Relaxed surfaces of YBi7Mo4O24 (P1)

Miller indices refer to the conventional cell with roughly a = 5.5 Å, b = 16.2 Å, c = 5.5 Å, alpha = 90.0°, beta = 90.0°, gamma = 90.0°. A slab's termination, or an adsorbate's site, needn't be the most stable one. Unless it was free, the lattice is the bulk crystal's, which may come from another functional.

A (13-1) slab (28 Bi, 16 Mo, 96 O and 4 Y atoms), relaxed in r2SCAN with the first 56 atoms held:
144
Lattice="7.8269 0 0 -3.9604 20.0053 0 0 0 28.3249" pbc="T T F"
O 1.9 17.631 11.868
O 5.782 0.349 12.078
O 3.652 1.935 12.244
Y 5.91 8.844 12.306
Bi 0.073 5.742 12.402
Bi 2.139 8.713 12.444
O 4.091 10.293 12.398
Bi 3.854 18.871 12.37
Mo 1.932 2.18 12.54
Mo 3.82 12.097 12.533
Bi 0.139 18.737 12.525
Mo 5.902 2.142 12.579
Bi 4.125 5.675 12.594
Mo -0.033 12.076 12.607
O -2.349 12.663 12.631
Bi -2.057 15.621 12.555
O 1.604 11.402 12.655
Bi 2.015 15.519 12.702
O -0.252 2.159 13.15
O 1.932 6.551 13.254
O 5.905 6.746 13.403
O -0.192 16.558 13.395
O 3.827 16.441 13.511
O 5.243 3.53 13.582
O 3.05 13.385 13.587
O 1.966 3.198 14.067
O -0.622 10.127 14.06
O 2.085 0.555 14.187
O -0.184 12.831 14.265
O 5.392 1.116 14.576
O 3.068 8.487 14.781
O 4.035 11.197 14.813
O 1.228 18.371 14.83
O 3.905 5.501 14.936
O 0.017 5.392 14.966
O 1.713 15.359 14.994
O -2.036 15.317 15.073
O -2.115 18.041 15.283
O 3.582 19.627 15.449
Y 1.973 6.531 15.511
Bi 3.963 3.429 15.607
Bi 6.03 6.4 15.649
O 0.154 7.98 15.603
Bi -0.083 16.558 15.575
Mo -0.117 9.784 15.738
Bi 4.029 16.423 15.73
Mo 1.862 19.872 15.745
Bi 0.188 3.362 15.799
Mo 3.857 9.763 15.812
O 1.541 10.35 15.836
Bi 1.833 13.308 15.76
Mo -1.995 19.834 15.784
O 5.495 9.089 15.86
Bi -1.921 13.205 15.907
O -0.322 19.851 16.355
O 5.823 4.237 16.459
O 2.078 5.445 7.863
O -0.342 15.321 7.857
O 5.679 5.872 8.196
O 5.192 3.049 8.443
O 3.069 13.184 8.403
O 4.066 15.898 8.437
O 3.904 10.162 8.634
O 5.724 0.081 8.702
O 0.199 10.094 8.693
O -1.846 19.988 8.803
O 2.039 2.728 8.904
O -0.183 4.182 9.141
O 0.176 12.71 9.1
Y 2.133 11.312 9.167
Mo 2.006 4.6 9.329
Mo 5.905 4.562 9.28
Bi 3.97 8.191 9.305
Bi -1.515 11.203 9.302
Bi 0.549 1.213 9.374
Bi 4.235 1.393 9.425
O -2.242 13.78 9.425
Mo 3.911 14.456 9.372
Mo -0.046 14.59 9.359
Bi 1.877 18.084 9.399
Bi 0.151 8.031 9.471
Bi -1.939 17.881 9.544
O 1.643 15.011 9.699
O 3.693 4.639 9.93
O 5.923 8.842 10.019
O 2.036 9.009 10.214
O 3.778 18.786 10.187
O -0.018 18.665 10.324
O 1.314 5.918 10.439
O -0.86 15.785 10.5
O 5.953 5.498 10.897
O 3.297 12.411 10.869
O 5.978 2.791 10.953
O 3.838 15.134 11.108
O 1.519 3.437 11.411
O -0.868 10.846 11.446
O 1.224 0.738 11.487
O 0.158 13.483 11.63
O 3.968 7.739 11.662
O -0.001 7.868 11.694
O -2.182 17.731 11.754
O 2.002 4.35 16.587
O 1.267 1.283 16.724
O -0.956 11.161 16.696
O -0.069 14.121 16.739
O 3.665 14.227 16.65
O 3.79 7.543 17.122
O 2.069 18.176 17.185
O 5.84 0.872 17.298
O 3.59 10.422 17.487
O 1.453 6.766 17.912
O -0.009 9.196 17.946
O -2.439 19.084 17.89
O -2.609 15.996 18.004
O 3.908 3.116 18.058
O 0.031 3.262 18.132
O -1.124 6.143 18.122
O -2.112 13.115 18.167
O -0.271 17.353 18.205
O 1.897 12.991 18.275
Mo 0.005 7.49 18.649
Y 5.798 4.138 18.688
Bi 0.247 1.124 18.775
Bi 2.075 4.054 18.796
Mo -1.949 17.529 18.76
Mo 4.105 7.477 18.883
Bi -1.819 11.01 18.874
Bi 0.019 14.019 18.91
Bi 3.806 14.123 18.852
Mo 1.977 17.609 18.879
Bi 4.308 1.078 19.003
O 1.785 15.77 18.988
O 5.65 8.276 19.19
Bi 2.19 10.958 19.193
O 4.189 5.734 19.389
O 3.65 17.74 19.358
O 1.992 2.006 19.571
O 2.968 8.467 19.744
O -0.1 11.96 19.666
O 5.862 2.197 19.791
O 3.913 11.964 19.804
O 1.218 18.824 19.89
O 0.261 7.451 20.323
O -1.785 17.553 20.451

A (110) slab (14 Bi, 8 Mo, 48 O and 2 Y atoms), relaxed in r2SCAN with the first 26 atoms held:
72
Lattice="5.5784 0 0 -0.1324 17.1355 0 0 0 25.3695" pbc="T T F"
O 4.086 0.462 11.32
O 1.455 8.971 11.339
Mo 0.053 4.77 11.384
Mo -0.077 13.269 11.36
O 4.887 14.994 11.447
O 1.3 0.406 11.516
O 4.218 8.997 11.455
O 5.022 11.532 11.677
Bi 2.748 16.006 12.226
O 1.335 4.048 12.354
O 5.2 6.244 12.39
Bi 3.019 7.437 12.441
O 1.271 13.436 12.47
O 4.119 3.881 12.9
Y 0.179 9.778 13.018
O 2.183 11.019 12.965
Bi 0.16 1.164 13.274
O 3.97 13.252 13.285
O 2.276 2.071 13.867
O 1.445 8.196 14.027
O 3.969 16.734 13.97
Mo 2.816 3.844 14.08
O 4.253 8.294 14.088
Mo 2.676 12.37 14.082
O 1.189 16.658 14.119
O 2.35 5.615 14.191
O 4.484 13.729 7.276
O 1.819 12.965 7.403
O 4.438 5.213 7.897
Bi 0.037 2.946 8.176
Y 0.053 11.875 8.296
Mo 3.071 13.834 8.317
O 2.338 7 8.351
O 2.107 3.872 8.551
O 4.16 1.316 8.786
O 2.737 15.468 8.835
O 1.253 1.328 8.942
Mo 2.996 5.483 8.851
O 1.389 10.226 8.874
O 4.358 10.17 8.935
Bi 0.178 8.605 9.567
O 3.819 12.892 9.694
Bi 5.352 16.933 9.722
O 0.889 13.208 9.857
O 0.977 5.602 10.188
Bi 2.814 2.063 10.289
O 5.109 3.31 10.253
O 3.674 5.566 10.511
Bi 2.914 10.592 10.516
Bi 0.29 6.457 14.821
O 0.577 11.25 14.874
O 3.531 11.375 15.213
Bi 5.456 15.076 15.178
O 1.977 13.663 15.275
O 0.929 3.941 15.381
O 3.672 3.879 15.674
Bi 2.785 0.227 15.75
Bi 2.971 8.544 15.85
O 5.099 1.451 15.91
O 1.673 6.812 16.489
O 3.863 15.728 16.549
O 4.286 6.875 16.587
Mo -0.046 11.53 16.551
Mo 0.264 2.895 16.694
O 1.217 15.77 16.7
O 4.677 13.156 16.792
O 4.812 10.077 17.171
Bi 3.091 5.339 17.296
Bi 2.606 14.159 17.294
O 1.688 2.312 17.479
O 1.404 11.791 17.48
O 4.998 3.891 17.898

A (11-1) slab (21 Bi, 12 Mo, 72 O and 3 Y atoms), relaxed in r2SCAN with the first 36 atoms held:
108
Lattice="7.8269 0 0 3.8204 16.661 0 0 0 26.0426" pbc="T T F"
O 2.085 2.667 11.498
O 3.268 10.551 11.547
O 5.392 3.334 11.642
Bi 3.963 5.866 11.704
O 7.925 11.828 11.83
Bi 8.015 5.877 11.906
Bi 5.723 14.14 11.892
Bi 9.796 14.102 12.068
O 5.823 6.939 12.179
O 1.969 7.177 12.242
O 7.589 15.328 12.308
O 3.781 15.265 12.459
O 6.959 9.313 12.843
O 5.188 0.893 12.935
O 7.543 2.29 13.023
O 5.431 11.439 13.1
Mo 5.823 2.63 13.201
Mo 3.774 10.879 13.228
Mo 1.966 2.61 13.252
Mo 7.747 10.888 13.304
O 1.846 0.762 13.479
O 1.307 4.277 13.644
O 9.385 10.285 13.608
O 3.004 12.473 13.706
O 3.639 2.846 13.773
O 4.045 9.162 13.798
O 7.796 6.617 14.136
O 5.856 4.157 14.22
O 3.908 6.528 14.205
O 9.493 14.837 14.244
Y 5.863 7.789 14.27
O 5.745 14.829 14.334
Bi 7.698 16.166 14.32
Bi 2.093 7.721 14.448
O 7.597 12.223 14.544
Bi 3.983 16.103 14.515
O 5.81 3.692 7.622
O 1.603 4.041 7.606
O 7.432 11.927 7.617
O 4.135 12.89 7.987
Bi 4.277 6.669 8.319
O 2.046 7.707 8.366
Bi 9.606 14.912 8.391
Bi 5.787 14.999 8.39
Bi 8.272 6.439 8.464
O 6.072 7.738 8.49
O 3.673 15.962 8.617
O 7.729 16.037 8.613
O 2.967 10.478 8.976
O 1.266 1.713 9.109
Mo 1.867 3.426 9.188
O 3.613 3.155 9.274
Mo 5.791 3.446 9.299
Mo 7.666 11.909 9.289
Mo 3.991 11.86 9.386
O 9.234 12.829 9.426
O 5.774 1.614 9.555
O 5.614 11.119 9.641
O 7.502 3.723 9.747
O 5.121 5.232 9.749
O 8.042 10.177 9.741
O 6.635 13.478 9.743
O 1.751 5.203 9.995
O 3.932 7.57 10.248
Y 2.04 8.875 10.328
Bi 7.777 0.491 10.414
O 7.948 7.49 10.352
O 9.596 15.659 10.408
O 5.631 15.811 10.381
Bi 6.096 8.694 10.527
Bi 4.025 0.359 10.672
O 3.785 13.111 10.69
O 5.947 1.574 15.296
O 7.378 9.467 15.322
Bi 7.801 4.92 15.677
O 1.868 2.775 15.842
Bi 3.941 4.968 15.845
Bi 9.594 13.204 15.842
O 3.807 11.162 15.909
O 1.879 6.066 15.967
Bi 5.755 13.296 16.028
O 5.873 6.121 16.097
O 3.712 14.437 16.179
O 7.695 14.455 16.252
O 5.352 8.588 16.784
O 2.643 8.696 16.792
O 0.549 0.254 16.914
O 3.241 0.496 16.922
Mo 7.465 9.99 17.037
Mo 5.985 1.852 17.061
Mo 4.011 9.856 17.104
Mo 1.811 1.586 17.169
O 8.763 11.112 17.174
O 7.497 2.666 17.426
O 4.759 3.028 17.419
O 6.034 10.969 17.461
O 7.816 5.784 17.868
O 3.805 6.02 17.859
Y 1.795 6.944 17.937
O 5.807 0.288 17.98
O 9.623 14.111 17.982
O 5.708 14.294 17.978
Bi 5.884 6.806 18.118
O 7.87 8.582 18.11
Bi 3.673 15.217 18.221
Bi 7.772 15.321 18.184
O 3.754 10.274 18.732
O 1.987 2.168 18.755
